Relaxed structures: Fm-3m Co2MnSi(211) on Pnma InSbS3(001)

1 cell of Co2MnSi(211) on 1 of InSbS3(001), with [01-1] along [010]; the film is strained by −2.9% and −3.5% in the plane and +3.5% along its normal. The learned potential PET-MAD placed the film on the substrate, for up to three pairs of terminations. DFT then relaxed up to 6 Å on each side of the interface, with the rest of the substrate held and the rest of the film rigid, and the same atoms of each slab alone.

The interface (22 Co, 6 In, 11 Mn, 18 S, 6 Sb and 11 Si atoms), relaxed in r2SCAN+rVV10:
74
Lattice="3.827 0 0 0 9.3148 0 0 0 46.08" pbc="T T F"
S 2.871 7.647 6.908
Sb 0.962 9.114 7.839
S 0.959 4.524 8.033
In 2.874 5.961 8.921
S 2.869 1.451 9.475
S 0.961 7.773 9.897
In 0.961 3.293 10.255
S 2.876 4.712 11.194
Sb 2.871 0.223 11.661
S 0.957 1.771 12.399
S 0.957 6.428 13.557
Sb 2.87 4.899 14.339
S 2.87 0.031 14.754
In 0.957 7.915 15.71
S 0.957 3.176 16.088
S 2.87 6.138 16.535
In 2.87 1.4 16.913
S 0.957 9.284 17.869
Sb 0.957 4.416 18.284
S 2.87 2.887 19.065
S 2.87 7.544 20.224
Sb 0.957 8.982 21.174
S 0.955 4.558 21.364
In 2.869 5.966 22.339
S 2.874 1.365 22.786
In 0.96 2.978 23.337
S 0.954 7.595 23.261
S 2.879 4.448 24.518
S 0.975 1.055 25.623
Sb 2.896 6.811 26.069
Mn 0.983 8.796 27.24
Co 0.982 1.885 27.528
Co 0.982 6.387 27.566
Si 0.984 4.141 27.681
Si 2.896 0.961 28.613
Mn 2.896 5.58 28.613
Co 2.896 7.968 28.64
Co 2.897 3.252 28.7
Co 0.983 0.161 29.749
Mn 0.983 2.493 29.845
Si 0.983 7.176 29.79
Co 0.983 4.844 29.895
Mn 2.897 8.695 30.949
Co 2.897 1.709 30.994
Si 2.897 4.032 30.993
Co 2.897 6.351 30.963
Si 0.983 0.907 32.131
Co 0.983 3.237 32.149
Co 0.983 7.917 32.138
Mn 0.983 5.586 32.163
Co 2.897 0.116 33.295
Mn 2.897 2.445 33.295
Co 2.897 4.774 33.295
Si 2.897 7.102 33.295
Co 0.983 1.669 34.473
Si 0.983 3.997 34.473
Co 0.983 6.326 34.473
Mn 0.983 8.655 34.473
Si 2.897 0.892 35.65
Co 2.897 3.221 35.65
Mn 2.897 5.55 35.65
Co 2.897 7.878 35.65
Co 0.983 0.116 36.828
Mn 0.983 2.445 36.828
Co 0.983 4.774 36.828
Si 0.983 7.102 36.828
Co 2.897 1.669 38.005
Si 2.897 3.997 38.005
Co 2.897 6.326 38.005
Mn 2.897 8.655 38.005
Si 0.983 0.892 39.183
Co 0.983 3.221 39.183
Mn 0.983 5.55 39.183
Co 0.983 7.878 39.183

The slab of Pnma InSbS3(001) alone (6 In, 18 S and 6 Sb atoms), relaxed in r2SCAN+rVV10:
30
Lattice="3.827 0 0 0 9.3148 0 0 0 32" pbc="T T F"
S 2.871 7.647 6.598
Sb 0.962 9.114 7.529
S 0.959 4.524 7.723
In 2.874 5.961 8.61
S 2.869 1.451 9.165
S 0.961 7.773 9.587
In 0.961 3.293 9.945
S 2.876 4.712 10.883
Sb 2.871 0.223 11.35
S 0.957 1.771 12.089
S 0.957 6.428 13.247
Sb 2.87 4.899 14.029
S 2.87 0.031 14.443
In 0.957 7.915 15.399
S 0.957 3.176 15.777
S 2.87 6.138 16.225
In 2.87 1.4 16.602
S 0.957 9.284 17.559
Sb 0.957 4.416 17.973
S 2.87 2.887 18.755
S 2.87 7.544 19.913
Sb 0.957 9.084 20.651
S 0.957 4.606 21.137
In 2.87 6.026 22.067
S 2.87 1.565 22.448
S 0.956 7.864 22.845
In 0.958 3.363 23.416
S 2.871 4.807 24.298
Sb 2.871 0.231 24.499
S 0.957 1.682 25.443

The strained slab of Fm-3m Co2MnSi(211) alone (22 Co, 11 Mn and 11 Si atoms), relaxed in r2SCAN+rVV10:
44
Lattice="3.827 0 0 0 9.3148 0 0 0 25.6" pbc="T T F"
Mn 0.99 8.998 6.87
Co 0.99 6.579 7.037
Co 0.99 2.074 7.136
Si 0.99 4.324 7.107
Si 2.904 1.091 8.13
Co 2.904 3.393 8.121
Mn 2.904 5.765 8.076
Co 2.904 8.113 8.154
Co 0.99 0.324 9.303
Si 0.99 7.323 9.29
Mn 0.99 2.667 9.367
Co 0.99 5.006 9.367
Co 2.904 1.869 10.508
Si 2.904 4.193 10.479
Co 2.904 6.508 10.457
Mn 2.904 8.847 10.466
Si 0.99 1.068 11.643
Co 0.99 8.07 11.649
Co 0.99 3.396 11.664
Mn 0.99 5.74 11.657
Co 2.904 0.272 12.8
Mn 2.904 2.601 12.8
Co 2.904 4.93 12.8
Si 2.904 7.258 12.8
Co 0.99 1.825 13.977
Si 0.99 4.153 13.977
Co 0.99 6.482 13.977
Mn 0.99 8.811 13.977
Si 2.904 1.048 15.155
Co 2.904 3.377 15.155
Mn 2.904 5.706 15.155
Co 2.904 8.034 15.155
Co 0.99 0.272 16.333
Mn 0.99 2.601 16.333
Co 0.99 4.93 16.333
Si 0.99 7.258 16.333
Co 2.904 1.825 17.51
Si 2.904 4.153 17.51
Co 2.904 6.482 17.51
Mn 2.904 8.811 17.51
Si 0.99 1.048 18.688
Co 0.99 3.377 18.688
Mn 0.99 5.706 18.688
Co 0.99 8.034 18.688
